Relaxed crystal structures

RbBeF3 (P212121), relaxed in r2SCAN:
{"group": "P2_12_12_1", "cell": {"a": 4.612, "b": 5.711, "c": 12.279}, "sites": [["Rb", "4a", 0.2284, 0.1936, 0.3577], ["Be", "4a", 0.1678, 0.7866, 0.5701], ["F", "4a", 0.1705, 0.276, 0.9592], ["F", "4a", 0.2311, 0.6011, 0.6545], ["F", "4a", 0.2369, 0.0362, 0.6021]]}

Rb3YF6 (P21/c), relaxed in PBEsol:
{"group": "P2_1/n", "cell": {"a": 6.536, "b": 6.78, "c": 9.294, "beta": 90.56}, "sites": [["Y", "2a", 0, 0, 0], ["Rb", "2d", 0, 0, 0.5], ["Rb", "4e", 0.518, 0.95, 0.2454], ["F", "4e", 0.1113, 0.0565, 0.2169], ["F", "4e", 0.7348, 0.1787, 0.0479], ["F", "4e", 0.1703, 0.257, 0.9278]]}

Rb2SbF5 (I4mm), relaxed in r2SCAN:
{"group": "I4mm", "cell": {"a": 6.457, "c": 7.855}, "sites": [["Rb", "4b", 0, 0.5, 0], ["Sb", "2a", 0, 0, 0.2208], ["F", "2a", 0, 0, 0.4679], ["F", "8c", 0.2239, 0.2239, 0.2658]]}

BeF2 (I4132), relaxed in r2SCAN:
{"group": "I4_132", "cell": {"a": 9.442}, "sites": [["Be", "12c", 0.125, 0, 0.25], ["F", "24h", 0.125, 0.2314, 0.0186]]}

Rb3Bi2F9 (P-3m1), relaxed in r2SCAN:
{"group": "P-3m1", "cell": {"a": 6.54, "c": 8.318}, "sites": [["Rb", "1a", 0, 0, 0], ["Rb", "2d", "1/3", "2/3", 0.6212], ["Bi", "2d", "1/3", "2/3", 0.1713], ["F", "3e", 0.5, 0, 0], ["F", "6i", 0.1812, 0.8188, 0.3243]]}

RbSrF3 (Pnma), relaxed in r2SCAN:
{"group": "Pnma", "cell": {"a": 6.652, "b": 9.256, "c": 6.534}, "sites": [["Rb", "4c", 0.0428, 0.25, 0.9863], ["Sr", "4b", 0, 0, 0.5], ["F", "4c", 0.4656, 0.25, 0.0926], ["F", "8d", 0.2874, 0.0504, 0.7113]]}

RbGeF3 (R3c), relaxed in PBEsol:
{"group": "R3c", "cell": {"a": 6.862, "c": 14.558}, "sites": [["Rb", "6a", 0, 0, 0.262], ["Ge", "6a", 0, 0, 0.0098], ["F", "18b", 0.4524, 0.1015, 0.2695]]}

RbGeF3 (R3c), relaxed in r2SCAN:
{"group": "R3c", "cell": {"a": 6.931, "c": 14.553}, "sites": [["Rb", "6a", 0, 0, 0.262], ["Ge", "6a", 0, 0, 0.0101], ["F", "18b", 0.4519, 0.1114, 0.2704]]}

RbPbF3 (R3c), relaxed in PBEsol:
{"group": "R3c", "cell": {"a": 6.726, "c": 15.788}, "sites": [["Rb", "6a", 0, 0, 0.275], ["Pb", "6a", 0, 0, 0.0132], ["F", "18b", 0.4319, 0.0422, 0.2508]]}
